Relaxed structures from a DFT study of these cases:
- solid Ga(C8H14NO)Cl2 (C8H14NO has SMILES CC([O-])=CC(C)=NC(C)C); molecular crystal, 4 formula units per primitive cell
- gaseous Ga(C8H14NO)Cl2 (C8H14NO has SMILES CC([O-])=CC(C)=NC(C)C); 4 formula units per primitive cell

They can include metastable forms, forms that only their symmetry keeps from distorting, and reference structures, such as a clean host or a free molecule. Many lattices were held, and may come from another functional.

The crystal (Ga(C8H14NO)Cl2), relaxed in rev-vdW-DF2 with the lattice free:
{"group": "P2_1/c", "cell": {"a": 9.537, "b": 9.451, "c": 15.192, "beta": 125.0}, "sites": [["C", "4e", 0.0033, 0.1774, 0.1632], ["C", "4e", 0.0083, 0.6962, 0.4391], ["C", "4e", 0.137, 0.1521, 0.0637], ["C", "4e", 0.1668, 0.1663, 0.9851], ["C", "4e", 0.2609, 0.5375, 0.9889], ["C", "4e", 0.2909, 0.6941, 0.0208], ["C", "4e", 0.3347, 0.1232, 0.0062], ["C", "4e", 0.4627, 0.7174, 0.1282], ["Cl", "4e", 0.2206, 0.5128, 0.2216], ["Cl", "4e", 0.337, 0.6251, 0.7863], ["Ga", "4e", 0.1643, 0.7281, 0.1569], ["H", "4e", 0.0117, 0.7211, 0.8075], ["H", "4e", 0.0975, 0.6058, 0.3487], ["H", "4e", 0.1273, 0.1317, 0.2262], ["H", "4e", 0.1387, 0.5213, 0.9104], ["H", "4e", 0.2401, 0.1044, 0.139], ["H", "4e", 0.2605, 0.0258, 0.5497], ["H", "4e", 0.2913, 0.7454, 0.4589], ["H", "4e", 0.3139, 0.0655, 0.9366], ["H", "4e", 0.3644, 0.0017, 0.4834], ["H", "4e", 0.4092, 0.2191, 0.0172], ["H", "4e", 0.4115, 0.0594, 0.0796], ["H", "4e", 0.4332, 0.1826, 0.378], ["H", "4e", 0.4729, 0.6539, 0.1927], ["H", "4e", 0.4841, 0.6708, 0.6526], ["N", "4e", 0.1492, 0.7486, 0.0255], ["O", "4e", 0.0579, 0.2203, 0.8886]]}

A free molecule (8 C, 2 Cl, 1 Ga, 14 H, 1 N and 1 O atoms), relaxed in rev-vdW-DF2:
27
pbc="F F F"
H 0.506 2.491 -1.487
H 3.543 3.002 0.006
H 2.686 3.253 -1.551
H 3.888 1.935 -1.363
H -1.984 0.234 -1.888
H -1.52 1.951 -1.946
H -2.468 1.324 -0.575
H -1.183 -1.974 -1.61
H -2.129 -3.024 -0.521
H -0.354 -2.914 -0.343
H -0.689 -2.305 2.147
H -2.449 -2.354 1.93
H -1.675 -0.877 2.569
H -2.369 -0.651 0.181
Cl 2.084 -2.547 1.214
Cl 1.092 0.257 3.356
O 2.482 0.622 0.424
C 0.717 1.664 -0.811
C 2.034 1.546 -0.383
C -0.371 0.79 -0.543
N -0.309 -0.243 0.292
C 3.087 2.5 -0.862
C -1.655 1.09 -1.282
C -1.265 -2.344 -0.577
C -1.565 -1.704 1.854
C -1.441 -1.192 0.42
Ga 1.309 -0.532 1.349
